Relaxed structures: I4/mmm MoSi2(001) on Cmcm HfSi2(010)

5 cells of MoSi2(001) on 4 of HfSi2(010), with [2-10] along [001]; the film is strained by +2.1% and +1.8% in the plane and −0.3% along its normal. The learned potential PET-MAD placed the film on the substrate, for up to three pairs of terminations. DFT then relaxed up to 6 Å on each side of the interface, with the rest of the substrate held and the rest of the film rigid, and the same atoms of each slab alone.

The strained slab of I4/mmm MoSi2(001) alone (15 Mo and 30 Si atoms), relaxed in r2SCAN+rVV10:
45
Lattice="7.2765 0 0 0 7.299 0 0 0 24" pbc="T T F"
Si 3.076 1.082 6.971
Si 5.987 2.542 6.971
Si 1.621 4.002 6.971
Si 4.532 5.462 6.971
Si 0.166 6.921 6.971
Mo 5.259 0.352 8.141
Mo 0.893 1.812 8.141
Mo 3.804 3.272 8.141
Mo 6.715 4.732 8.141
Mo 2.349 6.191 8.141
Si 3.076 1.082 9.429
Si 5.987 2.542 9.429
Si 1.621 4.002 9.429
Si 4.532 5.462 9.429
Si 0.166 6.921 9.429
Si 5.259 0.352 10.717
Si 0.893 1.812 10.717
Si 3.804 3.272 10.717
Si 6.714 4.732 10.717
Si 2.349 6.192 10.717
Mo 3.076 1.082 12.005
Mo 5.987 2.542 12.005
Mo 1.621 4.002 12.005
Mo 4.532 5.462 12.005
Mo 0.166 6.922 12.005
Si 5.259 0.352 13.271
Si 0.893 1.812 13.271
Si 3.804 3.272 13.271
Si 6.714 4.732 13.271
Si 2.348 6.191 13.271
Si 3.08 1.082 14.56
Si 5.991 2.542 14.56
Si 1.625 4.002 14.56
Si 4.536 5.462 14.56
Si 0.17 6.921 14.56
Mo 5.263 0.353 15.823
Mo 0.897 1.813 15.823
Mo 3.808 3.272 15.823
Mo 6.718 4.732 15.823
Mo 2.352 6.192 15.823
Si 3.081 1.081 17.033
Si 5.992 2.541 17.033
Si 1.626 4.001 17.033
Si 4.537 5.461 17.033
Si 0.171 6.92 17.033

The interface (16 Hf, 15 Mo and 62 Si atoms), relaxed in r2SCAN+rVV10:
93
Lattice="7.2765 0 0 0 7.299 0 0 0 38.4" pbc="T T F"
Si 2.727 1.825 6.84
Si 6.366 1.825 6.84
Si 2.727 5.474 6.84
Si 6.366 5.474 6.84
Hf 0.907 0 7.543
Hf 4.545 0 7.543
Hf 0.907 3.649 7.543
Hf 4.545 3.649 7.543
Si 2.725 0.003 9.616
Si 6.363 0.003 9.616
Si 0.908 1.827 9.611
Si 4.546 1.827 9.611
Si 2.725 3.652 9.616
Si 6.363 3.652 9.616
Si 0.908 5.477 9.611
Si 4.546 5.477 9.611
Hf 2.729 1.825 11.726
Hf 6.367 1.825 11.726
Hf 2.729 5.474 11.726
Hf 6.367 5.474 11.726
Si 0.91 0 12.485
Si 4.548 0 12.485
Si 0.91 3.65 12.485
Si 4.548 3.65 12.485
Si 2.729 0 14.037
Si 6.367 0 14.037
Si 2.729 3.65 14.037
Si 6.367 3.65 14.037
Hf 0.91 1.825 14.796
Hf 4.548 1.825 14.796
Hf 0.91 5.474 14.796
Hf 4.548 5.474 14.796
Si 2.741 1.834 16.921
Si 6.355 1.815 16.92
Si 0.903 3.663 16.912
Si 4.569 3.651 16.936
Si 2.731 5.454 16.943
Si 6.365 5.495 16.942
Si 0.917 7.285 16.912
Si 4.527 7.297 16.937
Hf 2.728 3.659 19.008
Hf 6.361 3.651 19.009
Hf 2.736 7.297 19.011
Hf 6.368 7.291 19.007
Si 0.91 1.825 19.362
Si 4.548 1.822 20.068
Si 0.905 5.475 20.062
Si 4.551 5.471 20.131
Si 5.34 0.163 21.551
Si 0.914 1.816 21.615
Si 3.755 3.473 21.552
Si 6.541 4.668 21.553
Si 2.558 6.262 21.551
Mo 3.131 1.075 22.743
Mo 5.969 2.557 22.744
Mo 1.651 4.042 22.748
Mo 0.171 6.89 22.745
Mo 4.55 5.466 22.837
Si 0.911 1.817 24.049
Si 5.309 0.368 24.059
Si 3.791 3.264 24.059
Si 6.746 4.705 24.06
Si 2.353 6.227 24.059
Si 3.099 1.081 25.357
Si 6 2.552 25.357
Si 1.645 4.011 25.357
Si 4.549 5.466 25.398
Si 0.178 6.921 25.357
Mo 5.277 0.357 26.648
Mo 0.912 1.816 26.648
Mo 3.822 3.276 26.648
Mo 6.733 4.736 26.648
Mo 2.367 6.196 26.648
Si 3.094 1.086 27.915
Si 6.005 2.546 27.915
Si 1.639 4.006 27.915
Si 4.549 5.466 27.915
Si 0.183 6.926 27.915
Si 5.281 0.357 29.203
Si 0.915 1.816 29.203
Si 3.826 3.276 29.203
Si 6.737 4.736 29.203
Si 2.371 6.196 29.203
Mo 3.098 1.087 30.467
Mo 6.009 2.547 30.467
Mo 1.643 4.006 30.467
Mo 4.553 5.466 30.467
Mo 0.187 6.926 30.467
Si 5.282 0.356 31.676
Si 0.917 1.815 31.676
Si 3.827 3.275 31.676
Si 6.738 4.735 31.676
Si 2.372 6.195 31.676

The interface (16 Hf, 15 Mo and 62 Si atoms), relaxed in r2SCAN+rVV10:
93
Lattice="7.2765 0 0 0 7.299 0 0 0 38.4" pbc="T T F"
Hf 2.725 3.647 7.128
Hf 6.364 3.647 7.128
Hf 2.725 7.297 7.128
Hf 6.364 7.297 7.128
Si 0.906 1.823 7.334
Si 4.545 1.823 7.334
Si 0.906 5.472 7.334
Si 4.545 5.472 7.334
Si 2.728 1.821 9.121
Si 6.366 1.821 9.121
Si 2.728 5.471 9.121
Si 6.366 5.471 9.121
Hf 0.909 3.647 9.964
Hf 4.547 3.647 9.964
Hf 0.909 7.296 9.964
Hf 4.547 7.296 9.964
Si 2.729 0 12.038
Si 6.367 0 12.038
Si 0.91 1.825 12.036
Si 4.548 1.825 12.036
Si 2.729 3.65 12.038
Si 6.367 3.65 12.038
Si 0.91 5.474 12.036
Si 4.548 5.474 12.036
Hf 2.729 1.825 14.138
Hf 6.367 1.825 14.138
Hf 2.729 5.474 14.138
Hf 6.367 5.474 14.138
Si 0.91 3.67 14.877
Si 4.547 3.671 14.869
Si 0.909 7.279 14.877
Si 4.548 7.278 14.869
Si 2.755 3.689 16.437
Si 6.344 3.689 16.428
Si 2.751 7.261 16.428
Si 6.34 7.261 16.436
Hf 0.909 1.825 17.057
Hf 4.547 1.826 17.14
Hf 0.909 5.475 17.139
Hf 4.547 5.475 17.38
Si 0.72 0.031 19.07
Si 2.702 1.623 19.067
Si 6.392 2.03 19.066
Si 1.098 3.622 19.069
Si 4.863 0.093 19.543
Si 4.232 3.56 19.541
Si 6.451 5.142 19.548
Si 2.642 5.809 19.547
Si 3.021 1.107 21.281
Si 6.066 2.549 21.28
Si 1.629 3.951 21.283
Si 4.543 5.477 21.265
Si 0.182 7.004 21.282
Mo 5.231 0.363 22.412
Mo 3.857 3.293 22.412
Mo 6.721 4.787 22.415
Mo 2.366 6.168 22.416
Mo 0.905 1.828 22.559
Si 4.543 5.477 23.745
Si 3.086 1.101 23.767
Si 6.001 2.555 23.767
Si 1.625 4.017 23.768
Si 0.186 6.937 23.768
Si 5.27 0.368 25.06
Si 0.905 1.828 25.069
Si 3.817 3.287 25.06
Si 6.726 4.75 25.06
Si 2.361 6.205 25.06
Mo 3.088 1.098 26.342
Mo 5.999 2.558 26.342
Mo 1.633 4.018 26.342
Mo 4.544 5.477 26.342
Mo 0.178 6.937 26.342
Si 5.271 0.368 27.609
Si 0.905 1.828 27.609
Si 3.816 3.287 27.609
Si 6.726 4.747 27.609
Si 2.36 6.207 27.609
Si 3.092 1.098 28.898
Si 6.003 2.558 28.898
Si 1.637 4.018 28.898
Si 4.548 5.477 28.898
Si 0.182 6.937 28.898
Mo 5.275 0.368 30.161
Mo 0.909 1.828 30.161
Mo 3.82 3.288 30.161
Mo 6.73 4.748 30.161
Mo 2.364 6.208 30.161
Si 3.094 1.097 31.37
Si 6.004 2.557 31.37
Si 1.638 4.016 31.37
Si 4.549 5.476 31.37
Si 0.183 6.936 31.37
